Relaxed crystal structures

V2Pd2N (R-3m), relaxed in r2SCAN:
{"group": "R-3m", "cell": {"a": 2.815, "c": 26.498}, "sites": [["N", "3a", 0, 0, 0], ["Pd", "6c", 0, 0, 0.1226], ["V", "6c", 0, 0, 0.3767]]}

CoPd2H2 (R-3m), relaxed in r2SCAN:
{"group": "R-3m", "cell": {"a": 2.813, "c": 20.159}, "sites": [["Co", "3a", 0, 0, 0], ["Pd", "6c", 0, 0, 0.225], ["H", "6c", 0, 0, 0.3872]]}

NiPd4 (R-3m), relaxed in r2SCAN:
{"group": "R-3m", "cell": {"a": 2.738, "c": 32.962}, "sites": [["Ni", "3a", 0, 0, 0], ["Pd", "6c", 0, 0, 0.2015], ["Pd", "6c", 0, 0, 0.395]]}

Ni2RhPd2 (R-3m), relaxed in r2SCAN:
{"group": "R-3m", "cell": {"a": 2.68, "c": 32.07}, "sites": [["Rh", "3a", 0, 0, 0], ["Pd", "6c", 0, 0, 0.2037], ["Ni", "6c", 0, 0, 0.3979]]}

NiPd2Ag2 (R-3m), relaxed in r2SCAN:
{"group": "R-3m", "cell": {"a": 2.801, "c": 33.403}, "sites": [["Ni", "3a", 0, 0, 0], ["Ag", "6c", 0, 0, 0.2029], ["Pd", "6c", 0, 0, 0.3932]]}
